Relaxed structures: Im-3m Mo(111) on I4/mmm Ba4Sb2O(001)

5 cells of Mo(111) on 3 of Ba4Sb2O(001), with [1-21] along [1-10]; the film is strained by +0.1% and −3.7% in the plane and +1.6% along its normal. The learned potential PET-MAD placed the film on the substrate, for up to three pairs of terminations. DFT then relaxed up to 6 Å on each side of the interface, with the rest of the substrate held and the rest of the film rigid, and the same atoms of each slab alone.

The interface (Ba36Mo65O9Sb18), relaxed in r2SCAN+rVV10:
128
Lattice="5.2513 5.2513 0 -10.5025 5.2513 0 0 0 50.4" pbc="T T F"
Ba 0 0.003 6.813
Ba -5.252 5.254 6.813
Ba 0 5.254 6.813
Sb -2.625 2.626 7.38
Sb 2.627 2.626 7.38
Sb -2.625 7.878 7.38
O -10.497 5.254 9.448
O -5.246 5.254 9.448
O 0.005 5.254 9.448
Ba -5.248 2.629 9.799
Ba 0.003 2.629 9.799
Ba -7.879 5.251 9.797
Ba -2.628 5.251 9.797
Ba 2.623 5.251 9.797
Ba -5.248 7.88 9.799
Sb -2.626 2.626 12.434
Sb 2.626 2.626 12.434
Sb -2.626 7.877 12.434
Ba 0 0 13.034
Ba -5.251 5.251 13.034
Ba 0 5.251 13.034
Ba -2.626 2.626 15.933
Ba 2.626 2.626 15.933
Ba -2.626 7.877 15.933
Sb 0 0 16.533
Sb -5.251 5.251 16.533
Sb 0 5.251 16.533
Ba -5.251 2.626 19.041
O -2.626 2.626 19.041
Ba 0 2.626 19.041
O 2.626 2.626 19.041
Ba -7.877 5.251 19.041
Ba -2.626 5.251 19.041
Ba 2.626 5.251 19.041
Ba -5.251 7.877 19.041
O -2.626 7.877 19.041
Sb 0 0 21.549
Sb -5.251 5.251 21.549
Sb 0 5.251 21.549
Ba -2.626 2.626 22.149
Ba 2.626 2.626 22.149
Ba -2.626 7.877 22.149
Ba 0 0 25.048
Ba -5.251 5.251 25.048
Ba 0 5.251 25.048
Sb -2.626 2.626 25.648
Sb 2.626 2.626 25.648
Sb -2.626 7.877 25.648
O -5.256 5.25 27.818
O -0.012 5.241 27.879
O 5.237 5.243 27.882
Ba -2.642 5.27 28.001
Ba -5.238 7.861 28.001
Ba -5.206 2.634 28.093
Ba -7.871 5.298 28.095
Ba -0.098 2.593 28.17
Ba 2.585 5.153 28.166
Sb -2.568 7.955 30.643
Sb -2.66 2.561 30.819
Sb 2.533 2.58 30.846
Ba -0.323 5.36 30.881
Ba -5.16 10.205 30.861
Ba -5.323 5.162 30.99
Mo -4.74 2.386 32.974
Mo -0.655 3.235 32.976
Mo 3.287 4.538 32.99
Mo -8.073 5.703 32.975
Mo -3.758 6.712 32.958
Mo -3.091 4.158 33.69
Mo -6.299 7.354 33.692
Mo -2.039 8.405 33.672
Mo 0.002 1.002 33.863
Mo 1.051 5.209 33.866
Mo -5.571 4.884 34.587
Mo -1.383 5.894 34.597
Mo -4.56 9.07 34.603
Mo -2.448 1.699 34.721
Mo 1.747 2.752 34.722
Mo -3.829 6.633 35.524
Mo -0.703 3.455 35.586
Mo 3.501 4.503 35.59
Mo -8.023 5.561 35.557
Mo 0.356 7.688 35.555
Mo 0.01 1 36.523
Mo -3.151 4.18 36.462
Mo 1.042 5.217 36.523
Mo -6.28 7.305 36.465
Mo -2.085 8.369 36.454
Mo -2.449 1.711 37.425
Mo 1.758 2.757 37.425
Mo -5.583 4.869 37.399
Mo -1.391 5.918 37.402
Mo -4.538 9.066 37.404
Mo -0.706 3.457 38.324
Mo 3.495 4.508 38.324
Mo -8.057 5.558 38.324
Mo -3.856 6.608 38.324
Mo 0.345 7.658 38.324
Mo -0.003 1.008 39.287
Mo -3.154 4.159 39.287
Mo 1.047 5.209 39.287
Mo -6.305 7.31 39.287
Mo -2.104 8.36 39.287
Mo -2.456 1.707 40.188
Mo 1.745 2.757 40.188
Mo -5.607 4.857 40.188
Mo -1.406 5.908 40.188
Mo -4.557 9.058 40.188
Mo -0.702 3.458 41.106
Mo 3.498 4.508 41.106
Mo -8.054 5.559 41.106
Mo -3.853 6.609 41.106
Mo 0.348 7.659 41.106
Mo -0.001 1.01 42.105
Mo -3.152 4.16 42.105
Mo 1.049 5.211 42.105
Mo -6.303 7.311 42.105
Mo -2.102 8.361 42.105
Mo -2.46 1.701 42.88
Mo 1.741 2.751 42.88
Mo -5.611 4.851 42.88
Mo -1.41 5.902 42.88
Mo -4.56 9.052 42.88
Mo -0.709 3.447 43.606
Mo 3.492 4.497 43.606
Mo -8.061 5.547 43.606
Mo -3.86 6.598 43.606
Mo 0.341 7.648 43.606

The strained slab of Im-3m Mo(111) alone (Mo65), relaxed in r2SCAN+rVV10:
65
Lattice="5.2513 5.2513 0 -10.5025 5.2513 0 0 0 24" pbc="T T F"
Mo -0.694 3.445 6.713
Mo 3.508 4.496 6.713
Mo -8.045 5.546 6.713
Mo -3.844 6.596 6.713
Mo 0.357 7.646 6.713
Mo 0.002 0.996 7.447
Mo -3.149 4.147 7.447
Mo 1.052 5.197 7.447
Mo -6.3 7.298 7.447
Mo -2.099 8.348 7.447
Mo -2.467 1.687 8.204
Mo 1.734 2.737 8.204
Mo -5.617 4.838 8.204
Mo -1.416 5.888 8.204
Mo -4.567 9.039 8.204
Mo -0.706 3.45 9.211
Mo 3.495 4.501 9.211
Mo -8.057 5.551 9.211
Mo -3.856 6.601 9.211
Mo 0.345 7.651 9.211
Mo -0.003 1 10.115
Mo -3.154 4.15 10.115
Mo 1.047 5.201 10.115
Mo -6.305 7.301 10.115
Mo -2.104 8.351 10.115
Mo -2.459 1.699 11.07
Mo 1.742 2.749 11.07
Mo -5.61 4.85 11.07
Mo -1.409 5.9 11.07
Mo -4.56 9.051 11.07
Mo -0.717 3.448 11.991
Mo 3.484 4.498 11.991
Mo -8.069 5.548 11.991
Mo -3.868 6.598 11.991
Mo 0.333 7.649 11.991
Mo -0.015 0.999 12.954
Mo -3.165 4.149 12.954
Mo 1.035 5.2 12.954
Mo -6.316 7.3 12.954
Mo -2.115 8.35 12.954
Mo -2.468 1.697 13.854
Mo 1.733 2.747 13.854
Mo -5.619 4.847 13.854
Mo -1.418 5.898 13.854
Mo -4.568 9.048 13.854
Mo -0.714 3.448 14.773
Mo 3.487 4.498 14.773
Mo -8.066 5.549 14.773
Mo -3.865 6.599 14.773
Mo 0.336 7.649 14.773
Mo -0.013 1 15.771
Mo -3.163 4.151 15.771
Mo 1.037 5.201 15.771
Mo -6.314 7.301 15.771
Mo -2.113 8.351 15.771
Mo -2.472 1.691 16.547
Mo 1.729 2.741 16.547
Mo -5.622 4.841 16.547
Mo -1.421 5.892 16.547
Mo -4.572 9.043 16.547
Mo -0.721 3.437 17.273
Mo 3.48 4.487 17.273
Mo -8.073 5.537 17.273
Mo -3.872 6.588 17.273
Mo 0.329 7.638 17.273
